Relaxed structures: Im-3m Na(110) on Fm-3m Ac(111)

10 cells of Na(110) on 9 of Ac(111), with [1-13] along [1-21]; the film is strained by +1.4% and −0.6% in the plane and −0.2% along its normal. The learned potential PET-MAD placed the film on the substrate, for up to three pairs of terminations. DFT then relaxed up to 6 Å on each side of the interface, with the rest of the substrate held and the rest of the film rigid, and the same atoms of each slab alone.

The interface (Ac36Na40), relaxed in r2SCAN+rVV10:
76
Lattice="0 6.9286 0 -18.0011 -3.4643 0 0 0 34.56" pbc="T T F"
Ac -16.033 0.014 6.578
Ac -12.033 0.014 6.578
Ac -8.033 0.014 6.578
Ac -4.032 0.014 6.578
Ac -0.032 0.014 6.578
Ac -14.033 3.478 6.578
Ac -10.033 3.478 6.578
Ac -6.033 3.478 6.578
Ac -2.032 3.478 6.578
Ac -16.016 -2.311 9.67
Ac -12.016 -2.311 9.67
Ac -14.016 1.153 9.67
Ac -10.016 1.153 9.67
Ac -6.016 1.153 9.67
Ac -2.015 1.153 9.67
Ac -8.016 4.617 9.67
Ac -4.016 4.617 9.67
Ac -0.015 4.617 9.67
Ac -17.866 -1.08 12.971
Ac -13.881 -1.1 12.981
Ac -9.88 -1.136 12.985
Ac -11.884 2.344 12.985
Ac -7.872 2.324 12.983
Ac -15.875 2.38 12.976
Ac -3.857 2.352 12.976
Ac -5.862 5.797 12.979
Ac -1.859 5.838 12.971
Ac -17.845 -3.384 16.098
Ac -7.858 -0.08 16.116
Ac -11.844 -0.023 16.13
Ac -3.859 0 16.101
Ac -15.841 0.066 16.108
Ac -9.85 3.4 16.127
Ac -5.863 3.408 16.107
Ac -13.841 3.491 16.122
Ac -1.85 3.52 16.097
Na -10.939 -2.005 19.447
Na -14.425 -1.399 19.416
Na -5.598 0.408 19.43
Na -9.19 1.137 19.439
Na -12.673 1.771 19.438
Na -16.201 2.346 19.395
Na -0.014 2.641 19.388
Na -3.735 3.43 19.423
Na -7.417 4.263 19.431
Na -1.859 6.46 19.4
Na -17.111 -2.645 22.4
Na -8.132 -0.822 22.422
Na -11.725 -0.152 22.429
Na -15.315 0.493 22.412
Na -2.716 1.528 22.379
Na -6.331 2.287 22.407
Na -9.927 2.981 22.428
Na -13.519 3.636 22.422
Na -0.911 4.627 22.388
Na -4.527 5.377 22.388
Na -10.807 -2.076 25.392
Na -14.407 -1.384 25.392
Na -1.806 -0.344 25.392
Na -5.406 0.349 25.392
Na -9.007 1.041 25.392
Na -12.607 1.734 25.392
Na -16.207 2.427 25.392
Na -0.006 2.774 25.392
Na -3.606 3.466 25.392
Na -7.206 4.159 25.392
Na -17.107 -2.592 28.34
Na -8.106 -0.86 28.34
Na -11.706 -0.167 28.34
Na -15.307 0.526 28.34
Na -2.706 1.565 28.34
Na -6.306 2.258 28.34
Na -9.906 2.951 28.34
Na -13.506 3.644 28.34
Na -0.906 4.683 28.34
Na -4.506 5.376 28.34

The strained slab of Im-3m Na(110) alone (Na40), relaxed in r2SCAN+rVV10:
40
Lattice="0 6.9286 0 -18.0011 -3.4643 0 0 0 22.4" pbc="T T F"
Na -14.374 -1.41 6.793
Na -17.974 -0.717 6.793
Na -5.373 0.322 6.793
Na -8.973 1.015 6.793
Na -12.574 1.708 6.793
Na -16.174 2.401 6.793
Na -3.573 3.44 6.793
Na -7.173 4.133 6.793
Na -10.773 4.826 6.793
Na -1.773 6.558 6.793
Na -17.076 -2.622 9.721
Na -8.075 -0.89 9.721
Na -11.675 -0.197 9.721
Na -15.276 0.496 9.721
Na -2.675 1.535 9.721
Na -6.275 2.228 9.721
Na -9.875 2.921 9.721
Na -13.476 3.614 9.721
Na -0.875 4.653 9.721
Na -4.475 5.346 9.721
Na -14.375 -1.412 12.659
Na -17.975 -0.72 12.659
Na -5.374 0.32 12.659
Na -8.975 1.013 12.659
Na -12.575 1.705 12.659
Na -16.175 2.398 12.659
Na -3.574 3.438 12.659
Na -7.175 4.13 12.659
Na -10.775 4.823 12.659
Na -1.774 6.556 12.659
Na -17.075 -2.621 15.607
Na -8.074 -0.889 15.607
Na -11.675 -0.196 15.607
Na -15.275 0.497 15.607
Na -2.674 1.536 15.607
Na -6.274 2.229 15.607
Na -9.874 2.922 15.607
Na -13.475 3.615 15.607
Na -0.874 4.654 15.607
Na -4.474 5.347 15.607
